Relaxed point defects in TlMn7O12 (Im-3)

Each is one defect in a periodic cell, named by the atoms that it adds and removes. Nearby atoms may have rearranged, and its site needn't be the most stable one. Unless it was free, the lattice is the bulk crystal's, which may come from another functional.

One O vacancy (Mn28O47Tl4, net moment 106 μB), relaxed in r2SCAN:
79
Lattice="7.3978 7.3978 0 0 -7.3978 7.3978 7.3978 0 -7.3978" pbc="T T T"
Tl 7.398 0.055 -7.33
O 11.098 5.02 -6.025
Mn 9.35 1.832 -5.601
Mn 12.952 5.537 -5.546
O 7.398 -1.347 -5.039
O 8.729 3.593 -5.045
O 5.179 1.289 -3.753
O 9.617 1.289 -3.753
O 12.396 1.359 -3.705
Tl 11.098 3.689 -3.696
O 9.761 6.03 -3.696
O 12.46 5.976 -3.689
Mn 11.143 7.369 -3.723
Mn 7.398 -0.073 -3.606
O 7.398 1.38 -2.345
O 8.764 3.742 -2.345
O 13.412 3.662 -2.349
O 7.398 -1.41 -2.22
Mn 12.923 1.824 -1.853
Mn 5.574 1.861 -1.861
Mn 9.221 1.861 -1.861
Mn 5.547 -1.899 -1.819
Mn 9.248 -1.899 -1.819
Mn 9.251 5.577 -1.838
O 5.112 -0.026 -1.358
O 9.683 -0.026 -1.358
O 3.755 2.347 -1.389
O 11.041 2.347 -1.389
O 11.101 5.046 -1.364
O 2.374 0.002 -1.344
O 12.421 0.002 -1.344
O 5.993 -5.036 -0.002
O 8.802 -5.036 -0.002
Mn 7.398 -3.711 0.035
O 6.062 -2.339 0.025
O 8.733 -2.339 0.025
Mn 3.763 -0.029 -0.007
Tl 7.398 -0.039 0.001
Mn 11.033 -0.029 -0.007
O 6.08 2.317 -0.011
O 8.715 2.317 -0.011
Mn 3.801 3.694 -0.014
Mn 7.398 3.697 -0.013
Mn 10.994 3.694 -0.014
O 6.024 5.043 0.009
O 8.772 5.043 0.009
O 5.14 -0.02 1.323
O 9.655 -0.02 1.323
O 3.839 2.348 1.343
O 10.957 2.348 1.343
O 3.698 -2.378 1.373
O 2.44 -0.012 1.385
O 12.355 -0.012 1.385
Mn 5.445 -5.566 1.797
Mn 5.584 1.841 1.841
Mn 9.211 1.841 1.841
Mn 1.843 -1.86 1.851
Mn 5.544 -1.889 1.858
Mn 9.252 -1.889 1.858
O 7.398 1.31 2.332
O 6.066 -3.805 2.353
O 7.398 -1.422 2.38
O 6.047 3.682 2.357
O 8.749 3.682 2.357
O 2.4 -6.039 3.693
Tl 3.698 -3.709 3.702
Mn 7.398 -3.626 3.718
O 2.336 -1.421 3.709
O 5.035 -1.368 3.702
Mn 3.653 -0.028 3.674
Mn 7.398 -0.024 3.709
Mn 7.398 3.655 3.715
O 1.384 -3.736 5.048
O 7.398 1.353 5.04
O 6.031 -3.655 5.053
O 7.398 -1.331 5.097
Mn 1.872 -5.574 5.545
Mn 5.545 -1.821 5.559
O 3.694 -2.352 6.034
